Relaxed structures from a DFT study of the fcc Cu(111) / 11 atomic planes of Ta-terminated WC-type TaN(0001) / fcc Cu(111) junction

They can include metastable forms and reference structures, such as a clean host or a free molecule. Learned potentials proposed many of the starting structures, and made any amorphous part.

The stack (Cu40N15Ta18), relaxed in r2SCAN under constraints:
73
Lattice="5.0667 0 0 -2.5333 4.3879 0 0 0 49" pbc="T T F"
Cu 0 1.463 6.5
Cu 2.533 1.463 6.5
Cu -1.267 3.657 6.5
Cu 1.267 3.657 6.5
Cu 1.267 0.731 8.562
Cu 3.8 0.731 8.562
Cu 0 2.925 8.562
Cu 2.533 2.925 8.562
Cu 1.257 2.187 10.613
Cu 3.801 2.186 10.618
Cu 0.004 4.386 10.615
Cu 2.536 4.371 10.614
Cu -0.016 1.408 12.677
Cu 2.505 1.481 12.673
Cu -1.225 3.646 12.678
Cu 1.267 3.64 12.685
Cu 3.625 0.719 14.743
Cu 1.27 0.72 14.789
Cu 0.094 2.763 14.754
Cu 2.619 3.07 14.759
Ta 4.651 0.712 17.063
Ta 2.077 2.154 17.066
Ta -0.457 3.66 17.065
N 2.941 0.713 18.535
N 0.399 2.18 18.535
N 2.932 3.634 18.535
Ta 4.623 0.713 19.958
Ta 2.09 2.176 19.958
Ta -0.443 3.638 19.958
N 2.935 0.713 21.406
N 0.401 2.176 21.406
N 2.935 3.638 21.405
Ta 4.624 0.712 22.85
Ta 2.091 2.175 22.85
Ta -0.443 3.638 22.85
N 2.935 0.712 24.294
N 0.402 2.175 24.294
N 2.935 3.638 24.294
Ta 4.624 0.712 25.739
Ta 2.091 2.175 25.739
Ta -0.443 3.637 25.739
N 2.936 0.713 27.183
N 0.402 2.175 27.183
N 2.935 3.638 27.183
Ta 4.623 0.713 28.631
Ta 2.091 2.175 28.63
Ta -0.442 3.637 28.631
N 2.942 0.712 30.054
N 0.399 2.179 30.053
N 2.933 3.633 30.054
Ta 4.652 0.711 31.526
Ta 2.077 2.153 31.522
Ta -0.456 3.658 31.522
Cu 1.281 0.711 33.8
Cu 3.636 0.708 33.849
Cu 0.105 2.754 33.83
Cu 2.631 3.059 33.83
Cu -0.003 1.401 35.911
Cu 2.518 1.473 35.918
Cu -1.212 3.638 35.911
Cu 1.28 3.631 35.904
Cu -1.252 2.181 37.972
Cu 1.271 2.181 37.977
Cu -2.517 4.366 37.975
Cu 0.018 4.381 37.975
Cu 1.28 0.729 40.029
Cu 3.814 0.729 40.029
Cu 0.014 2.923 40.029
Cu 2.547 2.923 40.029
Cu 0.014 1.46 42.091
Cu 2.547 1.46 42.091
Cu -1.253 3.654 42.091
Cu 1.28 3.654 42.091

The stack (Cu40N15Ta18), relaxed in r2SCAN under constraints:
73
Lattice="5.0667 0 0 -2.5333 4.3879 0 0 0 49" pbc="T T F"
Cu 0 1.463 6.5
Cu 2.533 1.463 6.5
Cu -1.267 3.657 6.5
Cu 1.267 3.657 6.5
Cu 1.267 0.731 8.562
Cu 3.8 0.731 8.562
Cu 0 2.925 8.562
Cu 2.533 2.925 8.562
Cu 1.266 2.187 10.619
Cu 3.789 2.188 10.614
Cu -2.531 4.387 10.616
Cu 0.001 4.373 10.616
Cu 2.515 1.412 12.679
Cu -0.032 1.482 12.674
Cu -1.269 3.641 12.686
Cu 1.304 3.649 12.681
Cu 1.085 0.716 14.743
Cu 3.794 0.719 14.794
Cu 2.622 2.765 14.762
Cu 0.083 3.064 14.76
Ta 2.098 0.722 17.065
Ta -0.478 2.164 17.068
Ta 2.056 3.669 17.069
N 0.386 0.723 18.537
N 2.911 2.19 18.537
N 0.377 3.643 18.537
Ta 2.067 0.722 19.96
Ta -0.465 2.185 19.96
Ta 2.068 3.648 19.96
N 0.379 0.723 21.408
N 2.912 2.185 21.408
N 0.379 3.648 21.408
Ta 2.068 0.722 22.851
Ta -0.466 2.185 22.851
Ta 2.068 3.648 22.851
N 0.379 0.722 24.295
N 2.912 2.185 24.295
N 0.379 3.648 24.295
Ta 2.067 0.722 25.739
Ta -0.466 2.185 25.739
Ta 2.067 3.648 25.739
N 0.378 0.722 27.183
N 2.911 2.185 27.183
N 0.378 3.648 27.183
Ta 2.066 0.722 28.631
Ta -0.467 2.185 28.629
Ta 2.066 3.649 28.632
N 0.374 0.719 30.055
N 2.916 2.185 30.051
N 0.374 3.652 30.055
Ta 2.057 0.753 31.527
Ta -0.458 2.186 31.518
Ta 2.058 3.617 31.528
Cu 1.012 2.185 33.801
Cu 3.365 2.186 33.777
Cu 4.823 0.16 33.871
Cu -0.246 4.201 33.865
Cu 2.23 1.434 35.899
Cu -0.303 1.513 35.921
Cu -1.57 3.65 35.91
Cu 1.011 3.652 35.925
Cu 0.968 0.731 37.972
Cu 3.509 0.732 37.975
Cu -0.291 2.935 37.983
Cu 2.245 2.916 37.98
Cu 0.974 2.188 40.032
Cu 3.507 2.188 40.032
Cu -0.293 4.382 40.032
Cu 2.24 4.382 40.032
Cu -0.293 1.457 42.094
Cu 2.24 1.457 42.094
Cu -1.56 3.651 42.094
Cu 0.974 3.651 42.094

The stack (Cu40N15Ta18), relaxed in r2SCAN under constraints:
73
Lattice="5.0667 0 0 -2.5333 4.3879 0 0 0 49" pbc="T T F"
Cu 0 1.463 6.5
Cu 2.533 1.463 6.5
Cu -1.267 3.657 6.5
Cu 1.267 3.657 6.5
Cu 1.267 0.731 8.562
Cu 3.8 0.731 8.562
Cu 0 2.925 8.562
Cu 2.533 2.925 8.562
Cu -1.262 2.193 10.615
Cu 1.269 2.178 10.615
Cu 0.001 4.381 10.619
Cu 2.525 4.381 10.615
Cu 0 1.448 12.685
Cu 2.575 1.455 12.677
Cu 1.251 3.604 12.679
Cu -1.293 3.675 12.677
Cu 3.888 0.568 14.758
Cu 1.352 0.874 14.75
Cu -0.175 2.908 14.753
Cu 2.536 2.914 14.793
Ta 3.364 1.487 17.067
Ta 0.87 2.928 17.066
Ta -1.704 4.367 17.066
N 4.218 0.007 18.537
N 1.685 1.46 18.536
N -0.839 2.928 18.537
Ta 0.843 0.003 19.959
Ta 3.376 1.465 19.959
Ta 0.842 2.927 19.959
N 4.221 0.002 21.407
N 1.687 1.464 21.407
N -0.846 2.927 21.407
Ta 0.843 0.002 22.85
Ta 3.376 1.465 22.85
Ta 0.843 2.927 22.85
N 4.221 0.002 24.294
N 1.688 1.465 24.294
N -0.846 2.927 24.294
Ta 0.843 0.002 25.738
Ta 3.376 1.465 25.738
Ta 0.843 2.927 25.738
N 4.221 0.002 27.182
N 1.687 1.465 27.182
N -0.846 2.927 27.182
Ta 0.842 0.002 28.63
Ta 3.376 1.465 28.629
Ta 0.843 2.927 28.63
N 4.227 0.002 30.052
N 1.685 1.469 30.053
N -0.849 2.922 30.052
Ta 0.87 0.002 31.524
Ta 3.364 1.442 31.522
Ta 0.829 2.95 31.524
Cu 2.535 0.016 33.797
Cu 4.891 0.022 33.836
Cu 1.351 2.056 33.839
Cu -1.179 2.362 33.831
Cu -0.002 1.481 35.904
Cu 2.574 1.474 35.912
Cu 1.239 3.642 35.912
Cu -1.283 3.713 35.911
Cu 3.803 0.735 37.975
Cu 1.268 0.75 37.975
Cu -0.01 2.935 37.974
Cu 2.533 2.936 37.97
Cu 2.531 0.002 40.028
Cu 5.064 0.002 40.028
Cu 1.264 2.196 40.028
Cu 3.798 2.196 40.028
Cu -0.002 1.465 42.089
Cu 2.531 1.465 42.089
Cu -1.269 3.659 42.089
Cu 1.264 3.659 42.089

The stack (Cu40N15Ta18), relaxed in r2SCAN under constraints:
73
Lattice="5.0667 0 0 -2.5333 4.3879 0 0 0 49" pbc="T T F"
Cu 0 1.463 6.5
Cu 2.533 1.463 6.5
Cu -1.267 3.657 6.5
Cu 1.267 3.657 6.5
Cu 1.267 0.731 8.562
Cu 3.8 0.731 8.562
Cu 0 2.925 8.562
Cu 2.533 2.925 8.562
Cu -1.264 2.191 10.618
Cu 1.268 2.177 10.617
Cu 0.001 4.379 10.608
Cu 2.527 4.379 10.618
Cu 0 1.447 12.688
Cu 2.572 1.438 12.683
Cu 1.238 3.608 12.678
Cu -1.28 3.675 12.683
Cu 1.354 2.024 14.765
Cu -1.173 2.323 14.767
Cu -0.001 4.369 14.803
Cu 2.357 4.372 14.751
Ta 3.33 1.418 17.074
Ta 0.796 2.924 17.073
Ta -1.694 4.365 17.071
N 1.652 1.445 18.543
N -0.882 2.898 18.543
N 1.661 4.365 18.543
Ta 3.343 1.44 19.966
Ta 0.81 2.902 19.966
Ta -1.725 4.365 19.966
N 1.654 1.44 21.414
N -0.879 2.902 21.414
N 1.654 4.365 21.414
Ta 3.343 1.44 22.858
Ta 0.81 2.902 22.858
Ta -1.723 4.365 22.858
N 1.655 1.44 24.303
N -0.879 2.902 24.303
N 1.655 4.365 24.303
Ta 3.344 1.44 25.747
Ta 0.811 2.902 25.747
Ta -1.723 4.365 25.747
N 1.655 1.44 27.191
N -0.878 2.903 27.191
N 1.655 4.364 27.191
Ta 3.344 1.44 28.638
Ta 0.811 2.903 28.64
Ta -1.723 4.364 28.64
N 1.661 1.44 30.059
N -0.88 2.906 30.064
N 1.653 4.361 30.064
Ta 0.804 0.008 31.536
Ta 3.354 1.439 31.526
Ta 0.803 2.872 31.536
Cu -0.251 1.436 33.806
Cu 2.103 1.435 33.782
Cu -1.509 3.461 33.877
Cu 1.022 3.808 33.874
Cu 3.505 2.11 35.931
Cu 0.969 2.185 35.91
Cu -0.299 4.359 35.922
Cu 2.282 4.358 35.934
Cu -0.281 1.421 37.997
Cu 2.242 1.42 37.994
Cu -1.549 3.606 37.991
Cu 0.983 3.619 37.985
Cu 0.983 0.679 40.044
Cu 3.516 0.679 40.044
Cu -0.284 2.873 40.044
Cu 2.25 2.873 40.044
Cu 0.983 2.142 42.106
Cu 3.516 2.142 42.106
Cu -0.284 4.336 42.106
Cu 2.25 4.336 42.106

One of the parted halves (Cu20N15Ta18), relaxed in r2SCAN with the first 8 atoms held:
53
Lattice="5.0667 0 0 -2.5333 4.3879 0 0 0 49" pbc="T T F"
Cu 0 1.463 6.5
Cu 2.533 1.463 6.5
Cu -1.267 3.657 6.5
Cu 1.267 3.657 6.5
Cu 1.267 0.731 8.562
Cu 3.8 0.731 8.562
Cu 0 2.925 8.562
Cu 2.533 2.925 8.562
Cu -1.263 2.195 10.615
Cu 1.269 2.18 10.615
Cu 0.001 4.382 10.619
Cu 2.524 4.382 10.614
Cu -0.001 1.449 12.685
Cu 2.574 1.458 12.677
Cu 1.25 3.608 12.68
Cu -1.294 3.677 12.676
Cu -0.177 2.91 14.749
Cu 3.888 0.572 14.762
Cu 1.353 0.876 14.751
Cu 2.533 2.918 14.793
Ta 3.349 1.497 17.068
Ta 0.855 2.938 17.066
Ta -1.72 4.378 17.066
N 4.203 0.018 18.537
N 1.669 1.471 18.537
N -0.855 2.938 18.537
Ta 0.827 0.013 19.96
Ta 3.361 1.475 19.96
Ta 0.827 2.938 19.96
N 4.205 0.013 21.407
N 1.672 1.476 21.407
N -0.861 2.939 21.407
Ta 0.828 0.013 22.851
Ta 3.361 1.476 22.852
Ta 0.827 2.939 22.851
N 4.205 0.014 24.295
N 1.672 1.476 24.295
N -0.861 2.939 24.295
Ta 0.827 0.014 25.74
Ta 3.361 1.476 25.74
Ta 0.827 2.939 25.74
N 4.205 0.014 27.182
N 1.672 1.476 27.182
N -0.862 2.939 27.182
Ta 0.827 0.014 28.633
Ta 3.36 1.476 28.633
Ta 0.827 2.939 28.633
N 4.205 0.014 30.046
N 1.671 1.476 30.046
N -0.862 2.939 30.046
Ta 0.827 0.014 31.517
Ta 3.36 1.476 31.517
Ta 0.827 2.939 31.517

One of the parted halves (Cu20), relaxed in r2SCAN with the first 8 atoms held:
20
Lattice="5.0667 0 0 -2.5333 4.3879 0 0 0 49" pbc="T T F"
Cu 2.531 0.002 40.028
Cu 5.064 0.002 40.028
Cu 1.264 2.196 40.028
Cu 3.798 2.196 40.028
Cu -0.002 1.465 42.089
Cu 2.531 1.465 42.089
Cu -1.269 3.659 42.089
Cu 1.264 3.659 42.089
Cu -0.002 0.005 33.873
Cu 2.532 0.004 33.874
Cu -1.269 2.198 33.873
Cu 1.265 2.198 33.874
Cu -0.002 1.472 35.915
Cu 2.531 1.473 35.915
Cu -1.27 3.667 35.915
Cu 1.263 3.666 35.915
Cu 1.264 0.737 37.972
Cu 3.798 0.737 37.972
Cu -0.003 2.931 37.972
Cu 2.531 2.931 37.972
